Relaxed surfaces of TiAl3 (I4/mmm)

Miller indices refer to the conventional cell with roughly a = 3.9 Å, c = 16.6 Å. A slab's termination, or an adsorbate's site, needn't be the most stable one. Unless it was free, the lattice is the bulk crystal's, which may come from another functional.

A (114) slab (30 Al and 10 Ti atoms), relaxed in r2SCAN:
40
Lattice="5.482 0 0 2.741 9.9291 0 0 0 23.9474" pbc="T T F"
Al 2.741 6.734 7.229
Al 4.11 9.23 7.159
Al 6.854 9.23 7.159
Al 2.741 1.812 7.261
Ti 5.482 1.671 7.467
Al 1.339 4.263 7.463
Al 4.143 4.263 7.463
Ti 5.482 6.795 7.551
Ti 2.741 0.159 9.631
Al 5.482 0.197 9.65
Al 4.098 7.694 9.618
Al 6.866 7.694 9.618
Al 1.374 2.687 9.7
Al 4.108 2.687 9.7
Al 5.482 5.166 9.723
Ti 2.741 5.27 9.793
Ti 2.741 8.535 11.851
Al 1.367 1.181 11.974
Al 4.115 1.181 11.974
Al 2.741 3.643 11.983
Al 4.112 6.146 11.974
Al 6.853 6.146 11.974
Al 5.482 8.649 11.964
Ti 5.482 3.757 12.097
Ti 5.482 7.021 14.154
Al 2.741 7.126 14.225
Al 4.115 9.604 14.248
Al 6.849 9.604 14.248
Ti 2.741 2.203 14.317
Al 5.482 2.166 14.297
Al 1.357 4.598 14.329
Al 4.125 4.598 14.329
Ti 2.741 5.497 16.396
Ti 5.482 0.691 16.481
Al 4.08 8.029 16.484
Al 6.884 8.029 16.484
Al 2.741 0.551 16.686
Al 5.482 5.557 16.718
Al 1.369 3.062 16.788
Al 4.113 3.062 16.788

A (116) slab (72 Al and 24 Ti atoms), relaxed in r2SCAN:
96
Lattice="5.482 0 0 0 23.3369 0 0 0 26.3682" pbc="T T F"
Al 1.329 4.25 7.456
Al 4.153 4.25 7.456
Al 2.741 6.584 7.69
Al 2.741 18.226 7.792
Ti 0 6.562 8.044
Ti 0 18.225 8.007
Al 1.369 8.965 8.126
Al 4.113 8.965 8.126
Al 1.371 20.598 8.112
Al 4.111 20.598 8.112
Al 0 11.345 8.696
Al 0 22.957 8.662
Ti 2.741 11.181 8.892
Ti 2.741 22.839 8.859
Al 1.382 1.985 9.238
Al 4.101 1.985 9.238
Al 1.408 13.644 9.373
Al 4.074 13.644 9.373
Al 0 16.026 9.627
Al 0 4.432 9.811
Ti 2.741 16.153 9.848
Ti 2.741 4.509 9.877
Al 1.381 18.554 10.21
Al 4.101 18.554 10.21
Al 1.382 6.932 10.25
Al 4.1 6.932 10.25
Ti 0 9.263 10.721
Al 2.741 9.302 10.75
Ti 0 20.886 10.689
Al 2.741 20.936 10.699
Al 1.364 0.032 11.228
Al 4.118 0.032 11.228
Al 1.369 11.71 11.284
Al 4.113 11.71 11.284
Al 2.741 2.442 11.681
Ti 0 2.551 11.811
Al 2.741 14.138 11.762
Ti 0 14.215 11.85
Al 1.375 4.923 12.21
Al 4.107 4.923 12.21
Al 1.362 16.575 12.168
Al 4.12 16.575 12.168
Ti 2.741 18.929 12.546
Ti 2.741 7.285 12.582
Al 0 7.377 12.722
Al 0 19.028 12.677
Al 1.371 9.778 13.211
Al 4.111 9.778 13.211
Al 1.371 21.443 13.158
Al 4.111 21.443 13.158
Al 0 0.507 13.646
Al 0 12.192 13.691
Ti 2.741 0.598 13.786
Ti 2.741 12.291 13.822
Al 1.375 2.961 14.158
Al 4.107 2.961 14.158
Al 1.362 14.646 14.2
Al 4.12 14.646 14.2
Ti 0 17.005 14.518
Ti 0 5.332 14.557
Al 2.741 17.083 14.606
Al 2.741 5.442 14.687
Al 1.364 7.851 15.14
Al 4.118 7.851 15.14
Al 1.369 19.511 15.084
Al 4.113 19.511 15.084
Al 2.741 21.919 15.618
Ti 0 21.958 15.647
Ti 0 10.335 15.679
Al 2.741 10.284 15.669
Al 1.382 0.952 16.118
Al 4.1 0.952 16.118
Al 1.381 12.667 16.158
Al 4.101 12.667 16.158
Ti 2.741 3.375 16.491
Ti 2.741 15.067 16.521
Al 0 3.452 16.557
Al 0 15.194 16.741
Al 1.408 17.576 16.995
Al 4.074 17.576 16.995
Al 1.382 5.899 17.131
Al 4.101 5.899 17.131
Ti 2.741 8.381 17.509
Ti 2.741 20.04 17.476
Al 0 8.264 17.706
Al 0 19.876 17.672
Al 1.369 22.256 18.242
Al 4.113 22.256 18.242
Ti 0 1.321 18.325
Al 1.371 10.623 18.256
Al 4.111 10.623 18.256
Ti 0 12.996 18.362
Al 2.741 12.995 18.576
Al 2.741 1.299 18.678
Al 1.329 3.633 18.912
Al 4.153 3.633 18.912

A (001) slab (12 Al and 4 Ti atoms), relaxed in r2SCAN with the first 8 atoms held:
16
Lattice="3.8764 0 0 0 3.8764 0 0 0 29.1872" pbc="T T F"
Ti 1.938 1.938 11.393
Al 0 0 11.489
Al 1.938 0 13.559
Al 0 1.938 13.559
Al 1.938 1.938 15.629
Ti 0 0 15.724
Al 1.938 0 17.698
Al 0 1.938 17.698
Al 0 0 7.295
Ti 1.938 1.938 7.561
Al 1.938 0 9.418
Al 0 1.938 9.418
Ti 0 0 19.693
Al 1.938 1.938 19.732
Al 1.938 0 21.744
Al 0 1.938 21.744

A (112) slab (48 Al and 16 Ti atoms), relaxed in r2SCAN:
64
Lattice="5.482 0 0 0 17.4411 0 0 0 25.1084" pbc="T T F"
Al 1.378 4.264 7.524
Al 4.104 4.264 7.524
Al 2.741 1.898 7.904
Al 2.741 10.674 7.923
Ti 0 1.901 8.107
Ti 0 10.655 8.076
Al 1.373 16.979 8.423
Al 4.109 16.979 8.423
Al 1.368 8.327 8.461
Al 4.114 8.327 8.461
Al 0 14.628 9.134
Al 0 5.971 9.171
Ti 2.741 6.007 9.318
Ti 2.741 14.762 9.386
Al 1.369 12.256 9.875
Al 4.113 12.256 9.875
Al 1.364 3.457 10.035
Al 4.118 3.457 10.035
Ti 2.741 0.98 10.639
Al 0 1.059 10.612
Ti 2.741 9.722 10.629
Al 0 9.832 10.589
Al 1.371 7.435 11.193
Al 4.111 7.435 11.193
Al 1.362 16.154 11.203
Al 4.12 16.154 11.203
Al 2.741 5.035 11.896
Al 2.741 13.751 11.868
Ti 0 5.164 11.989
Ti 0 13.895 11.98
Al 1.377 11.379 12.502
Al 4.105 11.379 12.502
Al 1.377 2.616 12.606
Al 4.105 2.616 12.606
Ti 0 0.1 13.128
Ti 0 8.831 13.12
Al 2.741 0.244 13.24
Al 2.741 8.96 13.212
Al 1.371 6.559 13.916
Al 4.111 6.559 13.916
Al 1.362 15.282 13.906
Al 4.12 15.282 13.906
Al 0 4.163 14.52
Ti 2.741 4.273 14.479
Al 0 12.936 14.497
Ti 2.741 13.015 14.469
Al 1.364 10.538 15.074
Al 4.118 10.538 15.074
Al 1.369 1.739 15.233
Al 4.113 1.739 15.233
Ti 2.741 16.674 15.722
Ti 2.741 7.988 15.791
Al 0 8.024 15.938
Al 0 16.808 15.974
Al 1.368 5.668 16.648
Al 4.114 5.668 16.648
Al 1.373 14.457 16.685
Al 4.109 14.457 16.685
Ti 0 3.34 17.032
Ti 0 12.094 17.001
Al 2.741 3.32 17.185
Al 2.741 12.097 17.205
Al 1.378 9.731 17.584
Al 4.104 9.731 17.584
